Relaxed point defects in Ru3SeS5 (P21)

Each is one defect in a periodic cell, named by the atoms that it adds and removes. Nearby atoms may have rearranged, and its site needn't be the most stable one. Unless it was free, the lattice is the bulk crystal's, which may come from another functional.

One Ru vacancy (Ru47S80Se16, charge +2), loosely relaxed in r2SCAN:
143
Lattice="0 -11.3836 0 11.3822 -5.6918 0.011 -0.0132 0 17.0759" pbc="T T T"
S 0.577 -6.34 0.692
Se 7.87 -14.873 0.778
S 6.343 -12.021 0.776
Se 2.196 -9.164 0.779
Se 7.877 -9.183 0.778
S 6.318 -6.31 0.775
Se 2.173 -3.514 0.781
S 0.644 -0.633 0.757
Ru 11.359 -14.145 1.44
Ru 5.632 -14.175 1.46
Ru 2.79 -11.416 1.492
Ru 8.491 -11.408 1.496
Ru 5.646 -8.463 1.456
Ru 11.354 -8.486 1.453
Ru 8.48 -5.715 1.504
Se 10.71 -16.4 2.125
S 9.17 -13.557 2.149
Se 5.025 -10.727 2.128
Se 10.741 -10.722 2.123
S 9.174 -7.862 2.148
Se 5.004 -5.021 2.134
S 3.468 -2.191 2.138
S 3.531 -7.924 2.166
S 6.319 -13.588 3.681
S 2.19 -10.755 3.695
S 7.893 -10.754 3.7
S 0.641 -7.885 3.662
S 6.33 -7.887 3.681
S 7.885 -5.061 3.706
S 0.629 -2.197 3.672
S 2.182 -5.012 3.803
Ru 8.533 -14.236 4.319
Ru 2.847 -8.525 4.294
Ru 8.535 -8.54 4.318
Ru 0.037 -5.698 4.342
Ru 2.838 -2.849 4.325
Ru 5.7 -11.392 4.356
Ru 5.685 -5.698 4.352
Ru 0.008 -0.006 4.35
S 3.472 -6.32 4.948
S 10.739 -14.865 4.956
S 3.485 -12.012 4.961
S 9.171 -12.028 4.964
S 5.057 -9.171 4.953
S 10.741 -9.168 4.958
S 9.169 -6.333 4.963
S 5.047 -3.478 4.96
S 7.892 -14.872 6.512
S 6.33 -12.028 6.53
S 2.2 -9.183 6.51
S 7.895 -9.181 6.511
S 0.636 -6.339 6.53
S 6.332 -6.334 6.531
S 2.204 -3.477 6.531
S 0.637 -0.643 6.522
Ru 2.842 -11.388 7.138
Ru 8.534 -11.395 7.142
Ru -0.004 -8.539 7.123
Ru 5.69 -8.538 7.132
Ru 8.533 -5.7 7.143
Ru 0 -2.848 7.129
Ru 5.688 -2.847 7.136
Ru 2.846 -5.699 7.152
S 10.741 -16.445 7.769
S 9.171 -13.603 7.767
S 5.051 -10.752 7.766
S 10.739 -10.754 7.768
S 3.484 -7.906 7.757
S 9.171 -7.908 7.764
S 5.051 -5.059 7.768
S 3.481 -2.212 7.766
S 6.325 -13.602 9.324
S 2.201 -10.756 9.325
S 7.893 -10.756 9.328
S 0.632 -7.913 9.315
S 6.324 -7.91 9.323
S 2.203 -5.065 9.328
S 7.894 -5.064 9.329
S 0.632 -2.218 9.319
Ru 8.528 -14.24 9.949
Ru 2.838 -8.548 9.941
Ru 8.529 -8.548 9.948
Ru -0.008 -5.7 9.94
Ru 2.839 -2.857 9.948
Ru 5.681 -11.39 9.951
Ru 5.681 -5.696 9.953
Ru 11.373 -5.696 9.956
S 10.727 -14.88 10.563
S 3.476 -12.029 10.578
S 9.165 -12.03 10.578
S 5.039 -9.188 10.559
S 10.729 -9.188 10.561
S 3.476 -6.338 10.574
S 9.166 -6.339 10.579
S 5.038 -3.494 10.561
S 7.884 -14.877 12.128
S 6.317 -12.026 12.134
S 2.195 -9.189 12.122
S 7.885 -9.186 12.127
S 0.628 -6.338 12.122
S 6.318 -6.333 12.135
S 2.193 -3.497 12.128
S 0.627 -0.644 12.127
Ru 11.363 -14.247 12.732
Ru 5.669 -8.553 12.73
Ru 11.36 -8.557 12.733
Ru 5.667 -2.862 12.733
Ru 2.838 -11.396 12.769
Ru 8.528 -11.393 12.767
Ru 2.837 -5.706 12.76
Ru 8.528 -5.702 12.771
S 10.741 -16.437 13.409
S 9.178 -13.607 13.385
S 5.049 -10.744 13.409
S 10.736 -10.745 13.398
S 3.489 -7.921 13.372
S 9.18 -7.913 13.387
S 5.05 -5.05 13.404
S 3.485 -2.22 13.384
S 2.195 -10.726 14.936
S 7.883 -10.714 14.936
Se 0.668 -7.875 14.94
S 2.202 -5.035 14.938
S 7.888 -5.025 14.935
Se 6.352 -13.562 14.955
Se 6.353 -7.87 14.956
Se 0.662 -2.182 14.951
Ru 8.574 -14.262 15.591
Ru 0.025 -11.325 15.629
Ru 5.716 -11.326 15.635
Ru 2.893 -8.567 15.594
Ru 8.576 -8.572 15.591
Ru 0.026 -5.636 15.628
Ru 2.878 -2.901 15.612
Ru 5.7 -5.635 15.651
S 10.726 -14.869 16.31
Se 3.498 -12.038 16.31
Se 9.17 -12.03 16.298
S 5.038 -9.179 16.316
S 10.721 -9.177 16.315
Se 3.495 -6.357 16.28
Se 9.18 -6.343 16.312
S 5.031 -3.488 16.322

One Ru vacancy (Ru47S80Se16, charge +4), loosely relaxed in r2SCAN:
143
Lattice="0 -11.3836 0 11.3822 -5.6918 0.011 -0.0132 0 17.0759" pbc="T T T"
S 0.521 -6.359 0.639
Se 7.866 -14.874 0.776
S 6.345 -12.027 0.772
Se 2.2 -9.176 0.771
Se 7.878 -9.186 0.778
S 6.317 -6.325 0.786
Se 2.152 -3.522 0.788
S 0.641 -0.623 0.752
Ru 11.368 -14.129 1.423
Ru 11.347 -8.476 1.45
Ru 5.623 -14.188 1.474
Ru 2.792 -11.418 1.493
Ru 8.49 -11.411 1.495
Ru 5.649 -8.465 1.455
Ru 8.472 -5.713 1.505
Se 10.705 -16.397 2.121
S 9.171 -13.557 2.149
Se 5.031 -10.74 2.131
Se 10.735 -10.706 2.109
S 9.167 -7.858 2.148
S 3.465 -2.184 2.132
S 3.556 -7.946 2.161
Se 5.023 -5.018 2.181
S 6.322 -13.587 3.689
S 7.899 -10.75 3.703
S 2.192 -10.749 3.696
S 0.655 -7.877 3.653
S 6.336 -7.891 3.689
S 7.898 -5.057 3.711
S 0.626 -2.178 3.667
S 2.171 -4.957 3.904
Ru 8.544 -14.229 4.319
Ru 0.01 -11.374 4.346
Ru 2.858 -8.513 4.285
Ru 8.538 -8.537 4.316
Ru 0.069 -5.678 4.324
Ru 2.843 -2.844 4.316
Ru 5.707 -11.391 4.361
Ru 5.683 -5.694 4.372
S 10.748 -14.851 4.951
S 3.489 -11.996 4.967
S 9.179 -12.018 4.968
S 5.067 -9.168 4.956
S 10.744 -9.149 4.954
S 3.501 -6.328 4.957
S 9.172 -6.327 4.965
S 5.057 -3.465 4.976
S 7.901 -14.867 6.517
S 6.334 -12.025 6.537
S 2.206 -9.174 6.511
S 7.899 -9.175 6.515
S 0.638 -6.339 6.534
S 0.64 -0.635 6.523
S 6.34 -6.33 6.552
S 2.206 -3.455 6.552
Ru 5.694 -14.226 7.145
Ru 2.85 -11.379 7.135
Ru 8.539 -11.39 7.142
Ru 0.001 -8.536 7.116
Ru 5.693 -8.534 7.135
Ru 8.537 -5.696 7.144
Ru 0.004 -2.842 7.128
Ru 2.851 -5.688 7.152
S 10.745 -16.442 7.767
S 9.174 -13.599 7.767
S 5.056 -10.749 7.771
S 10.742 -10.749 7.762
S 3.486 -7.901 7.759
S 9.173 -7.906 7.765
S 5.055 -5.053 7.779
S 3.489 -2.2 7.77
S 6.328 -13.6 9.332
S 2.203 -10.757 9.325
S 7.897 -10.754 9.33
S 0.633 -7.917 9.311
S 6.325 -7.909 9.329
S 2.205 -5.067 9.335
S 7.896 -5.064 9.332
S 0.631 -2.218 9.32
Ru 8.53 -14.24 9.947
Ru 2.836 -8.55 9.942
Ru 8.529 -8.548 9.947
Ru -0.003 -5.702 9.932
Ru 2.843 -2.856 9.944
Ru -0.008 -0.006 9.944
Ru 5.684 -11.388 9.951
Ru 5.68 -5.694 9.962
S 10.726 -14.883 10.554
S 3.476 -12.029 10.578
S 9.166 -12.03 10.574
S 5.039 -9.188 10.557
S 10.727 -9.188 10.557
S 3.477 -6.341 10.57
S 9.165 -6.339 10.578
S 5.038 -3.492 10.565
S 7.882 -14.88 12.126
S 6.313 -12.03 12.136
S 2.192 -9.197 12.119
S 7.883 -9.188 12.125
S 0.628 -6.343 12.116
S 6.315 -6.338 12.142
S 2.19 -3.5 12.126
S 0.625 -0.646 12.123
Ru 11.36 -14.252 12.721
Ru 5.665 -8.557 12.729
Ru 11.355 -8.561 12.731
Ru 5.665 -2.868 12.739
Ru 2.834 -11.406 12.767
Ru 8.524 -11.396 12.765
Ru 2.836 -5.71 12.76
Ru 8.524 -5.705 12.771
S 10.738 -16.441 13.403
S 9.171 -13.614 13.378
S 5.046 -10.751 13.406
S 10.728 -10.752 13.381
S 3.486 -7.934 13.361
S 9.174 -7.918 13.384
S 5.048 -5.053 13.404
S 3.481 -2.229 13.383
S 2.191 -10.742 14.93
S 7.878 -10.715 14.928
Se 0.663 -7.886 14.924
S 2.191 -5.035 14.92
S 7.88 -5.033 14.93
Se 0.654 -2.182 14.948
Se 6.34 -13.575 14.959
Se 6.347 -7.88 14.957
Ru 8.564 -14.266 15.591
Ru 0.02 -11.326 15.624
Ru 5.716 -11.337 15.637
Ru 2.886 -8.578 15.596
Ru 8.571 -8.574 15.591
Ru 0.03 -5.636 15.62
Ru 2.863 -2.916 15.617
Ru 5.684 -5.646 15.674
Se 3.487 -6.393 16.246
S 10.721 -14.872 16.299
Se 3.495 -12.048 16.308
Se 9.156 -12.032 16.286
S 5.039 -9.193 16.315
S 10.711 -9.17 16.309
Se 9.172 -6.345 16.308
S 5.016 -3.497 16.334

One Ru vacancy (Ru47S80Se16, charge +3, atomic moments summing to 0.9 μB), loosely relaxed in r2SCAN:
143
Lattice="0 -11.3836 0 11.3822 -5.6918 0.011 -0.0132 0 17.0759" pbc="T T T"
S 0.544 -6.351 0.662
Se 7.868 -14.872 0.777
S 6.343 -12.024 0.774
Se 2.199 -9.17 0.776
Se 7.879 -9.186 0.778
S 6.319 -6.315 0.782
Se 2.165 -3.519 0.785
S 0.643 -0.628 0.756
Ru 11.366 -14.137 1.432
Ru 5.629 -14.179 1.467
Ru 2.793 -11.416 1.492
Ru 8.491 -11.412 1.493
Ru 5.648 -8.463 1.453
Ru 11.351 -8.48 1.452
Ru 8.477 -5.711 1.505
Se 10.708 -16.397 2.123
Se 5.029 -10.733 2.131
Se 10.738 -10.713 2.116
S 9.17 -7.858 2.147
S 3.467 -2.187 2.134
S 9.173 -13.559 2.15
S 3.548 -7.937 2.163
Se 5.009 -5.019 2.156
S 6.32 -13.587 3.685
S 2.192 -10.752 3.697
S 7.898 -10.752 3.699
S 0.65 -7.882 3.658
S 6.333 -7.889 3.684
S 7.891 -5.059 3.711
S 0.628 -2.189 3.671
S 2.172 -4.982 3.858
Ru 8.539 -14.232 4.32
Ru 0.009 -11.382 4.347
Ru 2.855 -8.516 4.286
Ru 8.537 -8.538 4.316
Ru 0.051 -5.691 4.331
Ru 2.842 -2.846 4.321
Ru 5.707 -11.39 4.358
Ru 5.683 -5.696 4.359
S 10.744 -14.859 4.955
S 3.49 -12.003 4.964
S 9.174 -12.023 4.966
S 5.063 -9.168 4.955
S 10.742 -9.16 4.957
S 3.486 -6.323 4.957
S 9.17 -6.329 4.965
S 5.054 -3.472 4.969
S 7.897 -14.871 6.515
S 6.332 -12.027 6.534
S 2.205 -9.179 6.509
S 7.897 -9.179 6.513
S 0.637 -6.339 6.531
S 6.335 -6.333 6.54
S 2.207 -3.468 6.542
S 0.638 -0.639 6.522
Ru 5.692 -14.229 7.141
Ru 2.845 -11.385 7.137
Ru 8.538 -11.392 7.142
Ru 0.001 -8.538 7.119
Ru 5.692 -8.538 7.135
Ru 8.533 -5.7 7.145
Ru 0.003 -2.846 7.128
Ru 2.848 -5.696 7.156
S 10.742 -16.444 7.767
S 9.173 -13.601 7.767
S 5.053 -10.752 7.769
S 10.742 -10.752 7.767
S 3.486 -7.904 7.758
S 9.173 -7.908 7.765
S 5.052 -5.057 7.772
S 3.486 -2.207 7.769
S 6.326 -13.6 9.328
S 2.201 -10.757 9.324
S 7.895 -10.754 9.327
S 0.633 -7.913 9.313
S 6.325 -7.91 9.326
S 2.203 -5.064 9.332
S 7.893 -5.064 9.331
S 0.631 -2.218 9.319
Ru 8.529 -14.24 9.948
Ru 2.836 -8.55 9.941
Ru 8.528 -8.548 9.948
Ru -0.006 -5.699 9.94
Ru 2.84 -2.855 9.948
Ru 5.683 -11.388 9.953
Ru 5.679 -5.696 9.957
Ru 11.372 -5.697 9.955
S 10.727 -14.881 10.558
S 3.477 -12.029 10.576
S 9.165 -12.03 10.575
S 5.039 -9.187 10.557
S 10.727 -9.187 10.56
S 3.475 -6.339 10.571
S 9.164 -6.338 10.579
S 5.037 -3.493 10.561
S 7.882 -14.878 12.127
S 6.315 -12.028 12.135
S 2.193 -9.193 12.12
S 7.883 -9.187 12.127
S 0.628 -6.341 12.121
S 6.316 -6.336 12.138
S 2.191 -3.5 12.127
S 0.626 -0.645 12.124
Ru 11.361 -14.25 12.727
Ru 5.666 -8.554 12.729
Ru 11.359 -8.559 12.733
Ru 5.664 -2.864 12.734
Ru 2.837 -11.401 12.767
Ru 8.526 -11.394 12.765
Ru 2.838 -5.709 12.761
Ru 8.525 -5.703 12.771
S 10.739 -16.44 13.406
S 9.173 -13.61 13.381
S 5.048 -10.748 13.407
S 10.731 -10.748 13.389
S 3.487 -7.929 13.367
S 9.177 -7.915 13.385
S 5.049 -5.051 13.404
S 3.482 -2.224 13.383
S 2.193 -10.734 14.932
S 7.879 -10.715 14.931
Se 0.665 -7.881 14.932
S 2.197 -5.033 14.93
S 7.882 -5.031 14.933
Se 0.658 -2.182 14.95
Se 6.345 -13.569 14.955
Se 6.351 -7.875 14.957
Ru 8.568 -14.266 15.59
Ru 0.023 -11.324 15.628
Ru 5.715 -11.332 15.636
Ru 2.888 -8.572 15.597
Ru 8.574 -8.573 15.59
Ru 0.03 -5.635 15.623
Ru 2.872 -2.906 15.613
Ru 5.687 -5.641 15.664
S 10.722 -14.871 16.305
Se 3.496 -12.043 16.309
Se 9.163 -12.032 16.289
S 5.039 -9.186 16.315
S 10.717 -9.173 16.313
Se 3.488 -6.378 16.262
Se 9.176 -6.344 16.312
S 5.023 -3.491 16.328

One Ru vacancy (Ru47S80Se16, charge +1, atomic moments summing to 0.9 μB), loosely relaxed in r2SCAN:
143
Lattice="0 -11.3836 0 11.3822 -5.6918 0.011 -0.0132 0 17.0759" pbc="T T T"
S 0.586 -6.337 0.697
Se 7.867 -14.874 0.776
S 6.342 -12.023 0.777
Se 2.204 -9.156 0.784
Se 7.879 -9.185 0.776
S 6.309 -6.316 0.773
Se 2.175 -3.531 0.789
S 0.649 -0.63 0.757
Ru 11.359 -14.142 1.442
Ru 5.652 -8.469 1.449
Ru 5.633 -14.18 1.458
Ru 2.792 -11.411 1.492
Ru 8.491 -11.41 1.497
Ru 11.351 -8.475 1.454
Ru 8.479 -5.712 1.505
Se 10.71 -16.398 2.125
S 9.172 -13.557 2.15
Se 5.023 -10.724 2.129
Se 10.747 -10.715 2.124
S 9.17 -7.861 2.148
Se 4.997 -5.024 2.131
S 3.458 -2.193 2.13
S 3.524 -7.903 2.16
S 6.314 -13.588 3.68
S 2.191 -10.753 3.695
S 7.891 -10.757 3.699
S 0.642 -7.884 3.664
S 6.324 -7.892 3.677
S 7.881 -5.062 3.705
S 0.63 -2.198 3.674
S 2.191 -5.025 3.784
Ru 8.529 -14.235 4.32
Ru 2.84 -8.536 4.299
Ru 8.531 -8.542 4.318
Ru 0.025 -5.701 4.348
Ru 5.684 -5.699 4.349
Ru 2.835 -2.849 4.332
Ru 5.7 -11.394 4.357
Ru 0.005 -0.007 4.351
S 3.463 -6.315 4.949
S 10.736 -14.866 4.956
S 3.484 -12.018 4.958
S 9.169 -12.029 4.963
S 5.05 -9.173 4.952
S 10.738 -9.172 4.958
S 9.167 -6.335 4.961
S 5.042 -3.48 4.959
S 7.89 -14.874 6.511
S 6.328 -12.031 6.53
S 2.199 -9.181 6.506
S 7.892 -9.182 6.509
S 0.635 -6.338 6.529
S 6.328 -6.336 6.528
S 2.203 -3.478 6.525
S 0.637 -0.644 6.52
Ru 2.841 -11.388 7.138
Ru 8.531 -11.395 7.143
Ru -0.004 -8.54 7.126
Ru 5.689 -8.54 7.133
Ru 8.53 -5.702 7.143
Ru -0.002 -2.848 7.13
Ru 5.688 -2.85 7.137
Ru 2.842 -5.7 7.153
S 10.739 -16.446 7.768
S 9.17 -13.602 7.766
S 5.049 -10.753 7.766
S 10.739 -10.754 7.77
S 3.481 -7.905 7.758
S 9.17 -7.909 7.764
S 5.047 -5.062 7.767
S 3.48 -2.213 7.766
S 6.324 -13.602 9.323
S 2.2 -10.756 9.323
S 7.892 -10.755 9.327
S 0.632 -7.911 9.315
S 6.324 -7.911 9.321
S 2.202 -5.064 9.326
S 7.892 -5.064 9.328
S 0.633 -2.218 9.318
Ru 8.528 -14.24 9.948
Ru 2.838 -8.55 9.941
Ru 8.529 -8.549 9.948
Ru 2.839 -2.856 9.949
Ru 5.681 -11.388 9.952
Ru 11.373 -11.39 9.955
Ru 5.681 -5.698 9.951
Ru 11.372 -5.698 9.955
S 10.728 -14.88 10.562
S 3.476 -12.03 10.578
S 9.166 -12.03 10.579
S 5.037 -9.187 10.559
S 10.729 -9.187 10.564
S 3.476 -6.339 10.575
S 9.166 -6.339 10.58
S 5.037 -3.496 10.561
S 7.885 -14.877 12.129
S 6.319 -12.025 12.135
S 2.196 -9.188 12.123
S 7.885 -9.186 12.129
S 0.632 -6.334 12.125
S 6.32 -6.334 12.134
S 2.194 -3.498 12.129
S 0.629 -0.642 12.128
Ru 11.362 -14.243 12.729
Ru 5.669 -8.553 12.728
Ru 11.361 -8.554 12.734
Ru 5.669 -2.862 12.731
Ru 2.841 -11.396 12.767
Ru 8.532 -11.392 12.767
Ru 2.842 -5.705 12.759
Ru 8.531 -5.701 12.771
S 10.743 -16.434 13.41
S 9.181 -13.605 13.388
S 5.049 -10.743 13.411
S 10.739 -10.741 13.403
S 3.49 -7.92 13.378
S 9.182 -7.912 13.389
S 5.052 -5.051 13.404
S 3.487 -2.222 13.388
S 2.197 -10.721 14.939
S 7.887 -10.713 14.938
Se 0.673 -7.872 14.939
S 2.214 -5.04 14.94
S 7.889 -5.024 14.94
Se 6.354 -13.563 14.957
Se 6.357 -7.869 14.954
Se 0.667 -2.181 14.953
Ru 8.579 -14.262 15.59
Ru 0.026 -11.324 15.628
Ru 5.719 -11.325 15.634
Ru 2.896 -8.566 15.585
Ru 8.58 -8.569 15.591
Ru 0.03 -5.635 15.633
Ru 5.704 -5.637 15.638
Ru 2.885 -2.892 15.606
S 10.732 -14.869 16.311
Se 3.498 -12.038 16.31
Se 9.175 -12.029 16.3
S 5.038 -9.178 16.312
S 10.725 -9.174 16.319
Se 3.491 -6.35 16.3
Se 9.183 -6.34 16.314
S 5.028 -3.492 16.319

One Se vacancy (Ru48S80Se15, charge +2), relaxed in r2SCAN:
143
Lattice="0 -11.3836 0 11.3822 -5.6918 0.011 -0.0132 0 17.0759" pbc="T T T"
S 0.653 -6.31 0.748
Se 7.867 -14.87 0.782
S 6.322 -12.012 0.774
Se 2.2 -9.201 0.77
Se 7.858 -9.182 0.777
S 6.333 -6.324 0.769
Se 2.187 -3.496 0.771
S 0.647 -0.631 0.766
Ru 5.652 -14.164 1.444
Ru 11.341 -14.174 1.367
Ru 5.632 -8.471 1.44
Ru 11.343 -8.489 1.44
Ru 2.789 -11.419 1.495
Ru 8.477 -11.409 1.502
Ru 2.794 -5.725 1.494
Ru 8.487 -5.721 1.495
Se 10.711 -16.411 2.139
S 9.173 -13.553 2.14
Se 5.012 -10.711 2.134
Se 10.703 -10.719 2.141
S 9.171 -7.87 2.144
Se 5.02 -5.02 2.13
S 3.484 -2.179 2.145
S 3.473 -7.863 2.154
S 6.321 -13.585 3.678
S 2.196 -10.76 3.703
S 7.882 -10.757 3.709
S 0.633 -7.892 3.684
S 6.323 -7.895 3.674
S 2.195 -5.066 3.7
S 7.885 -5.067 3.702
S 0.632 -2.202 3.672
Ru 8.536 -14.237 4.315
Ru 2.839 -8.545 4.314
Ru 8.531 -8.546 4.316
Ru 2.841 -2.856 4.311
Ru 5.698 -11.396 4.358
Ru 0.007 -5.704 4.35
Ru 5.699 -5.705 4.354
Ru 0.008 -0.008 4.352
S 10.738 -14.868 4.958
S 3.481 -12.033 4.957
S 9.172 -12.03 4.964
S 5.046 -9.178 4.953
S 10.738 -9.177 4.958
S 3.481 -6.339 4.958
S 9.171 -6.339 4.961
S 5.049 -3.487 4.953
S 7.894 -14.874 6.512
S 6.33 -12.032 6.528
S 2.202 -9.184 6.509
S 7.893 -9.182 6.51
S 0.639 -6.338 6.527
S 6.329 -6.341 6.527
S 2.202 -3.492 6.505
S 0.638 -0.649 6.526
Ru 2.841 -11.395 7.137
Ru 8.534 -11.395 7.146
Ru -0.003 -8.542 7.136
Ru 5.69 -8.544 7.133
Ru 2.842 -5.703 7.137
Ru 8.533 -5.7 7.143
Ru -0.001 -2.851 7.129
Ru 5.692 -2.852 7.134
S 10.74 -16.445 7.771
S 9.175 -13.599 7.769
S 5.052 -10.758 7.76
S 10.745 -10.757 7.775
S 3.483 -7.91 7.756
S 9.172 -7.91 7.762
S 5.052 -5.066 7.761
S 3.482 -2.22 7.756
S 6.327 -13.605 9.318
S 2.205 -10.758 9.319
S 7.893 -10.756 9.325
S 0.644 -7.901 9.318
S 6.323 -7.912 9.319
S 2.204 -5.066 9.325
S 7.895 -5.065 9.331
S 0.633 -2.219 9.315
Ru 5.685 -11.391 9.949
Ru 2.838 -8.55 9.941
Ru 8.528 -8.549 9.949
Ru 2.84 -2.858 9.943
Ru 8.537 -14.237 9.967
Ru -0.007 -5.698 9.953
Ru 5.682 -5.698 9.951
Ru -0.007 -0.001 9.957
S 10.73 -14.879 10.59
S 3.478 -12.033 10.567
S 9.167 -12.021 10.581
S 5.038 -9.189 10.555
S 10.728 -9.189 10.564
S 3.473 -6.338 10.577
S 9.164 -6.339 10.58
S 5.039 -3.498 10.557
S 7.879 -14.881 12.135
S 6.317 -12.022 12.128
S 2.188 -9.205 12.107
S 7.876 -9.179 12.124
S 6.311 -6.331 12.131
S 2.198 -3.499 12.123
S 0.635 -0.655 12.125
S 0.629 -6.348 12.166
Ru 11.341 -14.29 12.688
Ru 5.666 -8.55 12.726
Ru 11.364 -8.547 12.732
Ru 5.678 -2.861 12.728
Ru 2.837 -11.4 12.757
Ru 8.524 -11.385 12.771
Ru 2.828 -5.713 12.776
Ru 8.53 -5.7 12.774
S 10.724 -16.43 13.38
S 9.189 -13.582 13.368
S 5.047 -10.742 13.396
S 10.724 -10.727 13.417
S 3.455 -7.915 13.393
S 9.179 -7.914 13.382
S 5.05 -5.051 13.406
S 3.493 -2.229 13.378
S 2.222 -10.709 14.91
S 7.866 -10.708 14.933
Se 6.352 -7.853 14.944
S 2.185 -5.05 14.938
S 7.905 -5.014 14.938
Se 0.671 -2.162 14.942
Se 6.357 -13.553 14.958
Ru 8.674 -14.233 15.591
Ru 5.697 -11.305 15.628
Ru 0.036 -11.205 15.616
Ru 2.927 -8.594 15.609
Ru 8.582 -8.573 15.586
Ru -0.012 -5.56 15.646
Ru 5.727 -5.616 15.632
Ru 2.889 -2.874 15.585
Se 3.489 -12.043 16.313
Se 9.179 -11.989 16.328
S 5 -9.166 16.313
S 10.718 -9.19 16.316
Se 3.505 -6.344 16.315
Se 9.192 -6.342 16.308
S 5.036 -3.481 16.316
S 10.687 -14.892 16.369

One Se vacancy (Ru48S80Se15, charge +1, atomic moments summing to 0.9 μB), loosely relaxed in r2SCAN:
143
Lattice="0 -11.3836 0 11.3822 -5.6918 0.011 -0.0132 0 17.0759" pbc="T T T"
Se 7.883 -14.863 0.768
S 6.325 -12.009 0.773
Se 2.192 -9.192 0.783
Se 7.86 -9.179 0.774
S 0.651 -6.311 0.759
S 6.34 -6.318 0.768
Se 2.183 -3.493 0.772
S 0.645 -0.626 0.754
Ru 5.654 -14.158 1.446
Ru 11.352 -14.149 1.416
Ru 5.635 -8.466 1.436
Ru 11.337 -8.482 1.435
Ru 2.792 -11.414 1.494
Ru 8.478 -11.404 1.5
Ru 2.798 -5.716 1.498
Ru 8.494 -5.71 1.49
Se 10.716 -16.392 2.123
S 9.181 -13.552 2.142
Se 5.014 -10.707 2.131
Se 10.706 -10.712 2.141
S 9.17 -7.861 2.14
Se 5.026 -5.015 2.13
S 3.486 -2.175 2.142
S 3.479 -7.859 2.154
S 6.325 -13.585 3.673
S 2.194 -10.758 3.699
S 7.883 -10.756 3.705
S 0.631 -7.894 3.671
S 6.324 -7.895 3.67
S 2.193 -5.064 3.699
S 7.888 -5.064 3.696
S 0.63 -2.2 3.661
Ru 8.534 -14.236 4.319
Ru 2.84 -8.543 4.318
Ru 8.53 -8.545 4.315
Ru 2.839 -2.854 4.311
Ru 0.009 -0.012 4.346
Ru 5.699 -11.397 4.357
Ru 0.008 -5.705 4.354
Ru 5.703 -5.706 4.356
S 10.739 -14.869 4.959
S 3.481 -12.032 4.956
S 9.173 -12.031 4.963
S 5.047 -9.179 4.952
S 10.737 -9.177 4.956
S 3.483 -6.338 4.958
S 9.172 -6.338 4.958
S 5.048 -3.487 4.952
S 7.893 -14.876 6.511
S 6.331 -12.034 6.526
S 2.201 -9.186 6.507
S 7.893 -9.185 6.508
S 0.639 -6.341 6.526
S 6.331 -6.343 6.527
S 2.201 -3.494 6.503
S 0.636 -0.648 6.52
Ru 2.839 -11.398 7.138
Ru 8.535 -11.397 7.147
Ru -0.002 -8.544 7.14
Ru 5.69 -8.546 7.134
Ru 2.842 -5.705 7.139
Ru 8.533 -5.702 7.144
Ru -0.001 -2.851 7.13
Ru 5.691 -2.853 7.135
S 10.739 -16.445 7.774
S 9.175 -13.602 7.77
S 5.051 -10.76 7.761
S 10.745 -10.758 7.777
S 3.482 -7.912 7.759
S 9.171 -7.912 7.763
S 5.051 -5.067 7.762
S 3.48 -2.222 7.758
S 6.329 -13.607 9.318
S 2.203 -10.759 9.32
S 7.892 -10.758 9.326
S 0.641 -7.903 9.322
S 6.323 -7.913 9.32
S 2.202 -5.068 9.325
S 7.894 -5.067 9.331
S 0.632 -2.218 9.315
Ru 5.682 -11.394 9.949
Ru 2.836 -8.551 9.945
Ru 8.527 -8.551 9.95
Ru 2.838 -2.861 9.943
Ru 8.54 -14.241 9.967
Ru -0.009 -5.699 9.956
Ru 5.68 -5.7 9.952
Ru -0.008 0 9.958
S 10.732 -14.88 10.607
S 3.477 -12.037 10.571
S 9.166 -12.025 10.586
S 5.036 -9.192 10.557
S 10.726 -9.19 10.566
S 3.473 -6.341 10.581
S 9.163 -6.342 10.583
S 5.038 -3.5 10.559
S 7.878 -14.88 12.137
S 6.316 -12.024 12.13
S 2.187 -9.211 12.113
S 7.873 -9.181 12.128
S 6.311 -6.331 12.133
S 2.195 -3.503 12.125
S 0.633 -0.66 12.126
S 0.628 -6.354 12.171
Ru 11.345 -14.297 12.708
Ru 11.362 -8.556 12.732
Ru 5.66 -8.549 12.726
Ru 5.671 -2.861 12.727
Ru 2.839 -11.403 12.759
Ru 8.521 -11.386 12.771
Ru 2.827 -5.715 12.777
Ru 8.528 -5.703 12.772
S 10.726 -16.444 13.387
S 9.189 -13.589 13.378
S 5.043 -10.741 13.399
S 10.72 -10.732 13.421
S 3.451 -7.916 13.401
S 9.178 -7.914 13.385
S 5.047 -5.049 13.409
S 3.49 -2.23 13.383
S 2.211 -10.706 14.918
S 7.865 -10.703 14.938
Se 6.353 -7.853 14.947
S 2.178 -5.054 14.942
S 7.9 -5.008 14.943
Se 0.669 -2.169 14.943
Se 6.359 -13.549 14.958
Ru 8.632 -14.23 15.573
Ru 0.045 -11.257 15.599
Ru 5.691 -11.303 15.628
Ru 2.908 -8.585 15.618
Ru 8.585 -8.57 15.586
Ru 5.719 -5.62 15.631
Ru 2.889 -2.882 15.586
Ru 11.367 -11.289 15.653
S 10.783 -14.802 16.277
Se 3.485 -12.042 16.309
Se 9.169 -12.002 16.323
S 4.989 -9.163 16.309
S 10.722 -9.212 16.307
Se 3.499 -6.343 16.321
Se 9.203 -6.326 16.305
S 5.037 -3.48 16.317
